Relaxed point defects in CuTiTaO5 (C2/m)

Each is one defect in a periodic cell, named by the atoms that it adds and removes. Nearby atoms may have rearranged, and its site needn't be the most stable one. Unless it was free, the lattice is the bulk crystal's, which may come from another functional.

One O vacancy (Cu8O39Ta8Ti8, charge +2), loosely relaxed in r2SCAN:
63
Lattice="-0.4494 7.5619 6.5261 0.4494 7.5619 -6.5261 -9.306 5.6714 0.0193" pbc="T T T"
O -1.974 9.303 -6.227
Cu -0.298 8.915 -5.543
O -4.09 11.329 -5.546
Ti -3.601 9.418 -5.337
Ta -6.238 11.32 -4.773
O -8.054 11.448 -4.672
O -5.574 13.204 -4.744
O -3.119 9.416 -3.629
O -5.75 7.535 -2.9
O -5.811 11.218 -2.893
O -5.842 15.231 -2.888
O -0.774 5.733 -1.967
O -0.806 9.386 -1.979
Ta -2.582 9.398 -1.768
Ta -2.545 5.658 -1.742
O -3.144 7.528 -1.656
Ta -3.031 13.218 -1.699
O -3.211 15.142 -1.684
O -3.158 11.297 -1.629
Cu -8.489 7.456 -1.23
Ti -5.218 7.501 -1.201
Ti -5.327 11.194 -1.182
Ti -5.326 15.253 -1.189
Cu -8.512 11.474 -1.104
O -4.817 13.214 -1.116
Cu -8.533 14.973 -1.125
O -4.667 5.658 -0.9
O -4.753 9.387 -0.921
O -6.88 7.413 -0.346
O -6.898 11.355 -0.29
O -6.913 15.069 -0.308
Cu -8.329 5.349 -0.069
O -2.406 13.269 0.172
O -2.392 5.716 0.312
O -2.446 9.397 0.315
O -4.571 11.341 0.893
O -4.59 15.084 0.895
O -4.588 7.529 0.974
Cu -0.813 13.459 1.046
Cu -0.759 5.823 1.115
Cu -0.805 9.277 1.125
Ti -3.988 5.647 1.239
Ti -4.073 9.428 1.192
Ti -4.1 13.21 1.244
O -6.219 9.429 1.572
O -6.103 13.212 1.623
O -6.205 16.991 1.561
O -8.462 7.223 1.84
Ta -6.674 7.508 1.762
Ta -6.718 11.321 1.808
Ta -6.728 15.093 1.766
O -8.497 11.413 1.995
O -8.507 15 1.96
O -3.264 5.651 2.931
O -3.594 9.477 2.908
O -3.475 13.196 2.87
O -6.166 11.34 3.64
O -1.251 9.42 4.512
Ta -3.036 9.471 4.753
O -3.536 11.34 4.943
Ti -5.717 11.389 5.372
O -5.206 9.493 5.618
O -7.322 11.576 6.229

One Ti vacancy (Cu8O40Ta8Ti7, charge -4), loosely relaxed in r2SCAN:
63
Lattice="-0.4494 7.5619 6.5261 0.4494 7.5619 -6.5261 -9.306 5.6714 0.0193" pbc="T T T"
O -4.247 11.245 -5.638
Ti -3.645 9.492 -5.357
O -5.715 9.403 -4.894
Ta -6.203 11.347 -4.762
O -6.131 13.236 -4.829
O -8 11.082 -4.612
O -3.1 9.473 -3.623
O -5.739 11.304 -2.877
O -5.75 15.164 -2.88
O -5.779 7.607 -2.848
O -0.75 5.683 -2.136
O -0.78 13.251 -2.044
O -0.811 9.464 -1.923
Ta -2.625 13.231 -1.923
Ta -2.622 9.458 -1.76
Ta -2.506 5.675 -1.583
O -3.129 7.575 -1.612
O -3.131 11.324 -1.56
O -3.131 15.137 -1.553
Cu -8.493 11.344 -1.195
Ti -5.234 11.36 -1.153
Ti -5.212 15.113 -1.166
O -4.756 5.675 -1.108
Cu -8.536 7.539 -1.148
Ti -5.199 7.494 -1.084
Cu -8.512 15.121 -1.095
Cu -8.538 18.926 -1.134
O -4.725 13.234 -0.966
O -4.705 9.471 -0.945
O -6.914 7.548 -0.341
O -6.891 11.363 -0.301
O -6.866 15.105 -0.308
O -6.903 18.917 -0.339
O -2.169 5.683 0.215
O -2.422 1.933 0.328
O -2.43 9.427 0.341
O -2.405 13.207 0.388
O -4.713 7.655 0.884
O -4.596 11.344 0.95
O -4.588 15.12 0.956
Cu -0.776 2.088 1.099
Cu -0.784 9.426 1.127
Cu -0.757 13.046 1.119
Ti -4.112 9.406 1.164
Cu -0.761 5.697 1.295
Ti -3.998 13.23 1.256
O -6.184 9.497 1.621
O -6.153 13.237 1.656
Ta -6.673 7.56 1.76
Ta -6.673 15.113 1.833
O -8.479 7.805 1.917
Ta -6.668 11.357 1.851
O -8.487 15.078 1.957
O -8.459 11.392 2.084
O -3.577 5.67 2.931
O -3.585 9.432 2.903
O -3.563 13.236 2.939
O -6.161 11.287 3.676
O -1.276 9.435 4.548
Ta -3.08 9.449 4.756
O -3.561 11.336 4.918
Ti -5.645 11.413 5.451
O -5.149 9.432 5.582

One Ta vacancy (Cu8O40Ta7Ti8, charge -5), loosely relaxed in r2SCAN:
63
Lattice="-0.4494 7.5619 6.5261 0.4494 7.5619 -6.5261 -9.306 5.6714 0.0193" pbc="T T T"
O -1.982 9.413 -6.162
O -4.063 11.29 -5.551
Cu -0.311 9.136 -5.486
Ti -3.63 9.449 -5.299
O -5.701 9.418 -4.792
Ta -6.337 11.278 -4.69
O -8.06 11.251 -4.399
O -3.068 9.414 -3.588
O -5.79 7.555 -2.883
O -5.757 15.056 -2.887
O -5.692 11.348 -2.848
O -0.825 5.745 -1.903
O -0.813 9.491 -1.829
Ta -2.634 5.684 -1.734
Ta -2.638 9.486 -1.696
O -3.188 7.553 -1.597
O -3.183 15.186 -1.569
O -3.194 11.253 -1.49
Cu -8.551 6.776 -1.161
Ti -5.3 7.52 -1.163
Ti -5.08 11.393 -1.172
Ti -5.036 15.038 -1.209
Cu -8.496 11.375 -1.118
Cu -8.48 15.121 -1.07
O -4.785 5.641 -0.983
O -4.756 9.383 -0.87
O -4.744 17.014 -0.869
O -4.903 13.215 -0.746
Cu -1.326 14.056 -0.749
O -6.959 7.504 -0.317
O -6.861 11.261 -0.29
O -6.83 15.177 -0.288
O -6.83 18.72 -0.212
O -2.433 5.7 0.32
O -2.457 9.305 0.404
O -2.37 13.331 0.531
O -4.656 7.524 0.982
O -4.584 11.282 0.986
O -4.581 15.108 0.994
Ti -3.956 13.212 1.149
Cu -0.83 5.737 1.18
Cu -0.815 9.248 1.184
Ti -4.118 9.39 1.224
Ti -4.044 5.616 1.347
O -6.202 5.602 1.641
O -6.23 9.388 1.652
Ta -6.718 11.31 1.736
O -6.243 13.191 1.695
Ta -6.697 15.079 1.723
Ta -6.713 7.483 1.774
O -8.497 15.05 1.942
O -8.516 7.396 1.964
O -8.513 11.296 1.956
O -3.461 5.636 2.888
O -3.598 9.464 2.931
O -3.625 13.178 2.975
O -6.208 11.23 3.633
O -0.602 7.124 4.497
O -1.269 9.747 4.624
Ta -3.029 9.454 4.805
O -3.626 11.336 4.98
Ti -5.676 11.303 5.357
Cu -8.619 11.926 5.375

One Ta vacancy (Cu8O40Ta7Ti8, charge -4, atomic moments summing to 1 μB), loosely relaxed in r2SCAN:
63
Lattice="-0.4494 7.5619 6.5261 0.4494 7.5619 -6.5261 -9.306 5.6714 0.0193" pbc="T T T"
O -1.969 9.435 -6.136
O -4.075 11.288 -5.552
Ti -3.632 9.444 -5.288
Cu -0.341 9.353 -5.348
O -5.749 13.164 -4.873
O -5.706 9.41 -4.81
Ta -6.332 11.281 -4.696
O -8.068 11.278 -4.491
O -3.079 9.403 -3.585
O -5.802 7.552 -2.875
O -5.723 15.048 -2.884
O -5.741 11.326 -2.839
O -0.809 5.769 -1.899
O -0.812 9.511 -1.837
Ta -2.613 5.697 -1.735
Ta -2.635 9.489 -1.692
O -3.192 7.555 -1.597
O -3.213 11.252 -1.509
O -3.133 15.17 -1.519
Cu -8.57 6.75 -1.222
Ti -5.294 7.518 -1.163
Ti -5.095 11.375 -1.175
Ti -5.054 15.021 -1.194
Cu -8.49 11.393 -1.101
Cu -8.475 15.121 -1.082
O -4.775 5.638 -0.987
O -4.769 9.376 -0.862
Cu -1.517 14.065 -0.939
O -4.907 13.208 -0.751
O -6.975 7.452 -0.323
O -6.86 11.258 -0.267
O -6.82 15.165 -0.299
O -6.828 18.746 -0.239
O -2.428 5.688 0.317
O -2.457 9.314 0.4
O -2.386 13.268 0.46
O -4.653 7.521 0.979
O -4.578 11.275 1
O -4.575 15.098 0.99
Cu -0.826 5.713 1.188
Cu -0.807 9.258 1.166
Ti -4.109 9.387 1.237
Ti -3.953 13.191 1.151
Ti -4.035 5.616 1.353
O -6.21 9.389 1.667
Ta -6.721 11.307 1.746
O -6.224 13.185 1.701
Ta -6.691 15.07 1.727
Ta -6.699 7.488 1.778
O -8.49 15.028 1.932
O -8.5 7.479 1.992
O -8.514 11.291 1.981
O -3.438 5.644 2.892
O -3.561 9.435 2.946
O -3.589 13.184 2.962
O -6.221 11.245 3.66
O -0.612 7.095 4.482
O -1.246 9.712 4.693
Ta -3.029 9.462 4.823
O -3.606 11.341 4.966
Ti -5.645 11.305 5.361
Cu -8.681 11.902 5.404
O -5.153 9.445 5.643

One interstitial O atom (Cu8O41Ta8Ti8, charge -2), loosely relaxed in r2SCAN:
65
Lattice="-0.4494 7.5619 6.5261 0.4494 7.5619 -6.5261 -9.306 5.6714 0.0193" pbc="T T T"
Ti -3.691 9.526 -5.272
O -5.669 9.514 -4.859
Ta -6.562 11.606 -4.682
O -8.141 10.693 -4.606
O -7.619 13.248 -4.379
O -3.085 9.487 -3.592
O -5.827 11.397 -2.897
O -5.843 15.094 -2.873
O -5.747 7.555 -2.829
O -0.761 5.643 -2.034
O -0.792 9.548 -1.92
Ta -2.548 5.673 -1.774
O -0.784 13.259 -1.814
Ta -2.581 9.482 -1.712
O -3.176 11.371 -1.659
Ta -2.587 13.243 -1.716
O -3.056 7.58 -1.627
O -3.15 15.12 -1.58
Cu -8.485 11.274 -1.16
Ti -5.254 11.346 -1.2
Ti -5.256 15.145 -1.182
Ti -5.197 7.556 -1.112
Cu -8.501 15.245 -1.091
O -4.643 5.683 -0.976
Cu -8.477 7.574 -1.016
O -4.715 9.456 -0.954
Cu -8.484 18.924 -1.001
O -4.745 13.242 -0.941
O -6.873 11.3 -0.308
O -6.872 15.162 -0.288
O -6.835 7.512 -0.195
O -6.839 19.009 -0.211
O -2.319 5.599 0.241
O -2.468 1.879 0.325
O -2.423 9.617 0.328
O -2.487 13.148 0.353
O -4.289 7.58 0.822
O -4.403 3.79 0.869
O -4.619 11.342 0.949
O -4.605 15.131 0.948
Cu -0.909 2.358 1.144
Cu -0.713 5.408 1.084
Cu -0.776 9.762 1.138
Cu -0.899 12.701 1.146
Ti -3.967 5.684 1.216
Ti -4.091 9.397 1.244
Ti -4.149 13.237 1.205
O -5.821 5.722 1.541
O -6.206 13.235 1.647
O -6.093 9.377 1.677
Ta -6.647 11.257 1.805
Ta -6.671 15.211 1.813
Ta -7.032 7.362 1.867
O -8.628 8.246 1.953
O -8.444 11.216 1.951
O -8.471 15.24 1.955
O -3.372 5.707 2.913
O -3.497 9.399 2.932
O -3.584 13.248 2.9
O -6.207 11.354 3.692
O -1.219 9.443 4.656
Ta -3.02 9.45 4.822
O -3.556 11.334 4.855
Ti -5.649 11.369 5.405
O -5.188 9.463 5.57

One interstitial Cu atom (Cu9O40Ta8Ti8, charge +1), loosely relaxed in r2SCAN:
65
Lattice="-0.4494 7.5619 6.5261 0.4494 7.5619 -6.5261 -9.306 5.6714 0.0193" pbc="T T T"
O -2.029 9.383 -6.22
O -4.175 11.326 -5.597
Cu -0.396 9.264 -5.423
Ti -3.662 9.43 -5.336
Ta -6.283 11.34 -4.765
O -8.07 11.408 -4.591
O -3.142 9.476 -3.627
O -5.761 7.577 -2.915
O -5.751 11.318 -2.903
O -5.833 15.137 -2.897
O -0.807 5.775 -1.894
O -0.823 9.366 -1.937
Ta -2.61 9.451 -1.765
Ta -2.588 13.291 -1.78
Ta -2.596 5.687 -1.746
O -3.18 7.565 -1.647
O -3.048 11.373 -1.594
O -3.239 15.132 -1.648
Ti -5.246 7.566 -1.191
Ti -5.232 11.367 -1.192
Ti -5.287 15.119 -1.201
Cu -8.533 7.202 -1.145
Cu -8.502 11.54 -1.106
Cu -8.537 14.924 -1.113
O -4.708 13.236 -0.96
O -4.713 5.665 -0.939
O -4.722 9.469 -0.933
O -6.898 7.48 -0.352
O -6.868 11.411 -0.313
O -6.921 15.038 -0.287
O -2.442 9.365 0.34
O -2.42 13.312 0.281
O -2.449 5.761 0.351
O -4.634 7.567 0.936
O -4.581 11.341 0.939
O -4.635 15.119 0.959
Cu -0.815 6.054 1.147
Cu -0.818 8.995 1.137
Cu -0.802 13.403 1.105
Ti -4.102 5.669 1.186
Ti -4.088 9.445 1.176
Ti -4.052 13.234 1.198
O -6.173 5.667 1.641
O -6.265 9.458 1.58
O -6.102 13.224 1.645
O -6.291 16.98 1.588
Ta -6.751 7.548 1.746
Ta -6.718 11.361 1.766
Ta -6.756 15.061 1.775
O -8.541 7.467 1.893
O -8.511 11.624 2.032
O -8.544 14.658 2.111
O -3.588 5.656 2.91
O -3.614 9.469 2.91
O -3.51 13.217 2.895
Cu -0.253 7.589 3.259
O -6.179 11.325 3.612
O -1.253 6.134 4.41
O -1.283 9.169 4.488
Ta -3.079 9.435 4.756
O -3.528 11.338 4.943
Ti -5.712 11.348 5.347
Cu -8.98 11.801 5.375
O -5.213 9.453 5.583
O -7.358 11.429 6.18

One interstitial Ti atom (Cu8O40Ta8Ti9, charge +4), loosely relaxed in r2SCAN:
65
Lattice="-0.4494 7.5619 6.5261 0.4494 7.5619 -6.5261 -9.306 5.6714 0.0193" pbc="T T T"
O -4.152 11.328 -5.612
Ti -3.626 9.446 -5.33
Ta -6.267 11.348 -4.763
O -8.055 11.359 -4.632
O -3.088 9.482 -3.643
O -5.776 7.572 -2.915
O -5.784 11.315 -2.884
O -5.844 15.133 -2.885
O -0.788 5.741 -1.878
O -0.815 9.439 -1.894
Ta -2.578 5.69 -1.753
Ta -2.604 9.45 -1.765
Ta -2.637 13.265 -1.769
O -3.167 7.57 -1.645
O -3.095 11.371 -1.602
O -3.223 15.119 -1.64
Ti -5.241 7.567 -1.18
Ti -5.246 11.35 -1.196
Ti -5.285 15.124 -1.209
Cu -8.579 7.199 -1.091
Cu -8.5 11.461 -1.083
Cu -8.528 15.056 -1.089
O -4.676 13.236 -0.98
O -4.684 5.664 -0.934
O -4.72 9.47 -0.915
O -6.909 7.479 -0.361
O -6.888 11.412 -0.269
O -6.92 15.082 -0.265
O -2.435 1.83 0.268
O -2.397 13.272 0.263
O -2.414 5.756 0.358
O -2.432 9.392 0.359
O -4.636 7.571 0.93
O -4.628 11.346 0.991
O -4.643 15.123 0.979
Cu -0.823 1.784 1.083
Cu -0.745 6.035 1.086
Cu -0.762 9.113 1.091
Cu -0.788 13.297 1.084
Ti -4.083 5.668 1.178
Ti -4.086 9.443 1.181
Ti -4.032 13.238 1.207
O -6.153 5.666 1.647
O -6.276 9.475 1.607
O -6.098 13.242 1.641
O -6.229 16.99 1.598
Ta -6.744 7.546 1.751
Ta -6.681 11.37 1.767
Ta -6.688 15.097 1.77
O -8.533 7.496 1.876
O -8.551 11.868 2.204
O -8.564 14.601 2.201
O -3.542 5.663 2.913
O -3.589 9.441 2.924
O -3.474 13.231 2.883
Ti -0.233 7.559 3.25
O -6.188 11.356 3.602
O -1.21 6.202 4.325
O -1.223 8.935 4.315
Ta -3.08 9.424 4.756
O -3.494 11.322 4.914
Ti -5.687 11.354 5.344
Cu -9.014 11.703 5.439
O -5.146 9.454 5.538
O -7.341 11.412 6.165

One interstitial Ti atom (Cu8O40Ta8Ti9, charge +3, atomic moments summing to 0.8 μB), loosely relaxed in r2SCAN:
65
Lattice="-0.4494 7.5619 6.5261 0.4494 7.5619 -6.5261 -9.306 5.6714 0.0193" pbc="T T T"
O -4.148 11.323 -5.607
Ti -3.628 9.437 -5.334
Ta -6.264 11.343 -4.762
O -8.053 11.362 -4.625
O -3.1 9.479 -3.64
O -5.754 7.579 -2.918
O -5.773 11.317 -2.886
O -5.834 15.134 -2.889
O -0.789 5.752 -1.888
O -0.818 9.431 -1.903
Ta -2.577 5.686 -1.751
Ta -2.607 9.454 -1.764
Ta -2.615 13.27 -1.778
O -3.161 7.57 -1.636
O -3.083 11.375 -1.601
O -3.224 15.119 -1.641
Ti -5.239 7.568 -1.179
Ti -5.246 11.359 -1.192
Ti -5.283 15.122 -1.206
Cu -8.566 7.205 -1.085
Cu -8.496 11.479 -1.095
Cu -8.529 15.036 -1.096
O -4.684 13.237 -0.975
O -4.691 5.662 -0.937
O -4.724 9.474 -0.919
O -6.895 7.497 -0.352
O -6.884 11.42 -0.273
O -6.917 15.077 -0.269
O -2.44 1.816 0.271
O -2.402 13.278 0.267
O -2.428 5.742 0.351
O -2.445 9.409 0.352
O -4.632 7.575 0.935
O -4.624 11.347 0.984
O -4.635 15.121 0.973
Cu -0.828 1.753 1.091
Cu -0.759 6.046 1.082
Cu -0.773 9.092 1.078
Cu -0.788 13.314 1.088
Ti -4.084 5.668 1.177
Ti -4.088 9.451 1.177
Ti -4.036 13.238 1.205
O -6.16 5.666 1.638
O -6.296 9.48 1.603
O -6.096 13.242 1.641
O -6.24 16.984 1.599
Ta -6.746 7.55 1.75
Ta -6.702 11.378 1.777
Ta -6.706 15.088 1.776
O -8.534 7.482 1.885
O -8.545 11.846 2.191
O -8.556 14.627 2.182
O -3.567 5.657 2.916
O -3.609 9.45 2.926
O -3.486 13.227 2.888
Ti -0.231 7.564 3.253
O -6.163 11.348 3.598
O -1.215 6.179 4.343
O -1.227 8.96 4.33
Ta -3.068 9.421 4.747
O -3.475 11.318 4.921
Ti -5.683 11.346 5.348
Cu -8.993 11.725 5.446
O -5.151 9.451 5.544
O -7.325 11.395 6.174

One interstitial Ta atom (Cu8O40Ta9Ti8, charge +5), loosely relaxed in r2SCAN:
65
Lattice="-0.4494 7.5619 6.5261 0.4494 7.5619 -6.5261 -9.306 5.6714 0.0193" pbc="T T T"
O -4.148 11.336 -5.622
Ti -3.607 9.467 -5.332
O -5.746 9.441 -4.934
Ta -6.268 11.351 -4.754
O -8.056 11.351 -4.629
O -3.07 9.497 -3.651
O -5.793 7.585 -2.911
O -5.801 11.301 -2.876
O -5.864 15.132 -2.878
O -0.788 5.754 -1.878
O -0.814 9.445 -1.898
Ta -2.576 5.7 -1.756
Ta -2.602 9.447 -1.774
Ta -2.701 13.247 -1.759
O -3.181 7.573 -1.665
O -3.124 11.357 -1.593
O -3.243 15.117 -1.645
Ti -5.244 7.567 -1.181
Ti -5.262 11.331 -1.196
Ti -5.297 15.124 -1.215
Cu -8.584 7.184 -1.064
Cu -8.5 11.456 -1.091
Cu -8.527 15.069 -1.101
O -4.688 13.23 -0.984
O -4.687 5.671 -0.935
O -4.723 9.462 -0.904
O -6.913 7.466 -0.353
O -6.899 11.402 -0.26
O -6.929 15.091 -0.259
O -2.421 1.835 0.258
O -2.39 13.267 0.257
O -2.413 5.773 0.351
O -2.422 9.367 0.351
O -4.636 7.566 0.932
Cu -0.747 9.069 1.049
O -4.627 11.337 1.001
O -4.632 15.13 0.984
Cu -0.822 1.782 1.091
Cu -0.746 6.067 1.064
Cu -0.789 13.287 1.094
Ti -4.081 5.669 1.179
Ti -4.072 9.422 1.174
Ti -4.021 13.237 1.212
O -6.26 9.462 1.616
O -6.077 13.242 1.645
O -6.143 5.663 1.664
Ta -6.747 7.536 1.754
Ta -6.619 11.352 1.76
Ta -6.617 15.114 1.756
O -8.534 7.482 1.878
O -8.534 11.856 2.205
O -8.54 14.612 2.194
O -3.53 5.651 2.908
O -3.576 9.439 2.917
O -3.455 13.23 2.876
Ta -0.229 7.565 3.252
O -6.198 11.358 3.61
O -1.23 6.188 4.328
O -1.239 8.944 4.315
Ta -3.151 9.445 4.765
O -3.511 11.336 4.909
Ti -5.699 11.375 5.353
O -5.144 9.461 5.527
Cu -9.026 11.733 5.474
O -7.351 11.433 6.173

One interstitial Ta atom (Cu8O40Ta9Ti8, charge +4, atomic moments summing to 0.8 μB), loosely relaxed in r2SCAN:
65
Lattice="-0.4494 7.5619 6.5261 0.4494 7.5619 -6.5261 -9.306 5.6714 0.0193" pbc="T T T"
O -4.142 11.33 -5.617
Ti -3.612 9.458 -5.332
Ta -6.266 11.348 -4.759
O -8.054 11.358 -4.626
O -3.085 9.493 -3.645
O -5.768 7.592 -2.916
O -5.787 11.306 -2.883
O -5.847 15.134 -2.884
O -0.788 5.766 -1.886
O -0.817 9.436 -1.903
Ta -2.575 5.698 -1.753
Ta -2.605 9.451 -1.769
Ta -2.678 13.255 -1.767
O -3.172 7.574 -1.652
O -3.112 11.364 -1.593
O -3.239 15.117 -1.645
Ti -5.245 7.569 -1.178
Ti -5.26 11.341 -1.195
Ti -5.293 15.123 -1.212
Cu -8.574 7.171 -1.054
Cu -8.494 11.481 -1.103
Cu -8.526 15.04 -1.107
O -4.688 13.233 -0.981
O -4.695 5.668 -0.939
O -4.73 9.468 -0.91
O -6.897 7.488 -0.344
O -6.894 11.416 -0.266
O -6.925 15.083 -0.264
O -2.428 1.82 0.265
O -2.428 5.752 0.343
O -2.439 9.396 0.346
O -2.395 13.274 0.262
O -4.628 7.57 0.937
Cu -0.758 9.066 1.047
O -4.628 11.341 0.994
O -4.632 15.127 0.98
Cu -0.83 1.751 1.102
Cu -0.753 6.074 1.056
Cu -0.792 13.31 1.099
Ti -4.08 5.669 1.176
Ti -4.077 9.432 1.171
Ti -4.026 13.237 1.21
O -6.152 5.663 1.65
O -6.282 9.469 1.609
O -6.081 13.243 1.644
O -6.21 16.996 1.591
Ta -6.748 7.54 1.752
Ta -6.641 11.36 1.768
Ta -6.641 15.105 1.764
O -8.535 7.47 1.886
O -8.531 11.846 2.199
O -8.537 14.625 2.19
O -3.554 5.645 2.913
O -3.599 9.45 2.922
O -3.472 13.227 2.882
Ta -0.232 7.566 3.252
O -6.171 11.349 3.603
O -1.232 6.176 4.335
O -1.241 8.955 4.325
Ta -3.13 9.439 4.757
O -3.489 11.33 4.916
Ti -5.693 11.367 5.354
O -5.142 9.457 5.532
Cu -9.009 11.74 5.475
O -7.331 11.405 6.179

O in place of one Cu atom (Cu7O41Ta8Ti8, charge +1), loosely relaxed in r2SCAN:
64
Lattice="-0.4494 7.5619 6.5261 0.4494 7.5619 -6.5261 -9.306 5.6714 0.0193" pbc="T T T"
O -4.194 11.335 -5.576
Ti -3.634 9.442 -5.333
O -5.722 9.448 -4.905
Ta -6.275 11.336 -4.764
O -8.068 11.28 -4.626
O -3.09 9.411 -3.631
O -5.679 7.539 -2.907
O -5.781 11.348 -2.908
O -5.829 15.111 -2.922
O -0.79 9.56 -1.94
O -0.808 13.229 -1.941
Ta -2.532 5.654 -1.795
Ta -2.58 9.474 -1.767
Ta -2.597 13.22 -1.784
O -3.15 11.345 -1.659
O -0.725 5.659 -1.632
O -3.05 7.541 -1.561
O -3.153 15.118 -1.624
Cu -8.467 7.542 -1.166
Ti -5.177 7.563 -1.193
Ti -5.303 11.342 -1.187
Ti -5.249 15.114 -1.229
Cu -8.513 15.246 -1.088
Cu -8.516 18.897 -1.117
O -4.619 5.666 -0.923
O -4.696 9.445 -0.946
O -4.733 13.228 -0.95
O -6.835 7.541 -0.351
O -6.923 11.327 -0.332
O -6.866 15.129 -0.311
Cu -9.02 11.173 0.001
O -2.457 1.998 0.316
O -2.448 5.34 0.331
O -2.402 9.491 0.316
O -2.424 13.211 0.274
O -1.236 4.641 0.8
O -4.562 7.549 0.932
O -4.56 11.351 0.929
O -4.562 15.129 0.922
Cu -0.879 2.703 1.065
Cu -0.763 9.536 1.118
Cu -0.784 13.123 1.054
Ti -4.176 5.658 1.222
Ti -4.039 9.448 1.189
Ti -4.038 13.241 1.175
O -6.219 5.695 1.611
O -6.114 9.459 1.616
O -6.102 13.247 1.62
Ta -6.761 7.627 1.721
O -8.548 7.886 1.819
O -8.45 11.417 1.791
Ta -6.647 11.366 1.751
Ta -6.691 15.127 1.765
O -8.481 15.134 1.967
O -3.36 13.253 2.848
O -3.565 5.678 2.869
O -3.512 9.426 2.883
O -6.241 11.365 3.636
O -1.244 9.428 4.62
Ta -3.038 9.443 4.77
O -3.587 11.332 4.807
Ti -5.667 11.334 5.332
O -5.182 9.45 5.562
O -7.317 11.361 6.187

O in place of one Cu atom (Cu7O41Ta8Ti8, charge -1), loosely relaxed in r2SCAN:
64
Lattice="-0.4494 7.5619 6.5261 0.4494 7.5619 -6.5261 -9.306 5.6714 0.0193" pbc="T T T"
O -4.166 11.341 -5.585
Ti -3.632 9.465 -5.337
O -5.732 9.453 -4.897
Ta -6.281 11.345 -4.727
O -8.068 11.318 -4.526
O -3.121 9.47 -3.622
O -5.775 7.585 -2.898
O -5.739 11.339 -2.887
O -5.745 15.116 -2.894
O -0.81 5.666 -2.027
O -0.82 9.455 -1.942
O -0.813 13.221 -1.919
Ta -2.613 9.452 -1.759
Ta -2.604 13.224 -1.771
Ta -2.571 5.671 -1.712
O -3.163 7.564 -1.628
O -3.132 11.339 -1.592
O -3.133 15.127 -1.599
Ti -5.257 7.556 -1.188
Ti -5.228 15.125 -1.182
Cu -8.531 7.618 -1.108
Ti -5.272 11.346 -1.146
Cu -8.521 15.145 -1.117
Cu -8.529 18.865 -1.085
O -4.848 5.675 -0.958
O -4.724 9.456 -0.918
Cu -8.651 11.334 -0.906
O -4.726 13.235 -0.922
O -6.893 7.609 -0.31
O -6.891 11.335 -0.275
O -6.875 15.133 -0.325
O -6.899 18.862 -0.284
O -2.441 1.907 0.334
O -2.561 5.66 0.257
O -2.43 9.435 0.324
O -2.43 13.246 0.336
O -0.141 5.657 0.903
O -4.598 7.548 0.931
O -4.582 15.145 0.941
O -4.569 11.34 0.968
Cu -0.801 1.895 1.133
Cu -0.794 9.447 1.121
Ti -4.069 5.662 1.18
Ti -4.06 9.413 1.19
Cu -0.806 13.21 1.161
Ti -4.053 13.264 1.219
O -6.221 5.672 1.616
O -6.123 9.43 1.638
O -6.137 13.261 1.624
Ta -6.723 7.559 1.767
Ta -6.576 11.346 1.777
Ta -6.717 15.133 1.761
O -8.407 11.339 1.885
O -8.51 7.569 1.97
O -8.505 15.129 1.953
O -3.57 5.674 2.915
O -3.552 9.431 2.904
O -3.603 13.244 2.924
O -6.248 11.322 3.666
O -1.272 9.486 4.592
Ta -3.063 9.463 4.775
O -3.616 11.344 4.89
Ti -5.713 11.359 5.371
O -5.17 9.449 5.599

O in place of one Ti atom (Cu8O41Ta8Ti7, charge -2), loosely relaxed in r2SCAN:
64
Lattice="-0.4494 7.5619 6.5261 0.4494 7.5619 -6.5261 -9.306 5.6714 0.0193" pbc="T T T"
O -4.288 11.162 -5.643
Ti -3.667 9.428 -5.378
Ta -6.256 11.328 -4.775
O -6.07 13.218 -4.828
O -8.062 11.118 -4.627
O -3.113 9.415 -3.656
O -5.784 7.565 -2.869
O -5.785 11.304 -2.895
O -5.797 15.146 -2.918
O -0.819 9.443 -1.966
Ta -2.62 9.466 -1.8
Ta -2.585 13.256 -1.837
O -0.803 13.414 -1.806
Ta -2.676 5.687 -1.689
O -0.861 5.768 -1.746
O -3.131 11.375 -1.749
O -3.197 15.105 -1.721
O -3.159 7.585 -1.621
Cu -8.559 7.428 -1.182
Ti -5.265 11.362 -1.187
Ti -5.272 15.11 -1.215
O -4.711 5.675 -1.069
Ti -5.239 7.53 -1.113
Cu -8.534 15.035 -1.115
O -4.724 9.497 -0.984
Cu -8.552 11.481 -0.971
O -4.692 13.228 -1.022
O -6.938 7.515 -0.373
O -6.873 11.418 -0.282
O -6.894 15.03 -0.317
O -2.457 1.835 0.275
O -2.448 9.479 0.279
O -2.436 13.207 0.252
O -2.29 5.718 0.405
O -4.734 7.695 0.857
O -4.577 11.367 0.923
O -4.594 15.079 0.913
Cu -0.814 1.959 1.059
Ti -4.123 9.421 1.136
Cu -0.817 9.381 1.101
Cu -0.81 13.08 1.088
Cu -0.694 5.796 1.238
Ti -4.035 13.227 1.209
O -3.447 5.537 1.498
O -6.217 9.5 1.605
O -6.228 16.932 1.616
Ta -6.714 7.546 1.716
O -6.083 13.23 1.668
Ta -6.724 15.086 1.809
O -8.518 7.74 1.869
Ta -6.654 11.358 1.866
O -8.527 15.003 1.95
O -8.441 11.467 2.12
O -2.786 5.752 2.709
O -3.594 9.485 2.87
O -3.435 13.223 2.903
O -6.12 11.302 3.678
O -1.297 9.367 4.513
Ta -3.09 9.435 4.719
O -3.552 11.334 4.951
O -5.181 9.404 5.543
Ti -5.647 11.383 5.461
Cu -8.956 11.556 5.462
O -7.337 11.388 6.188
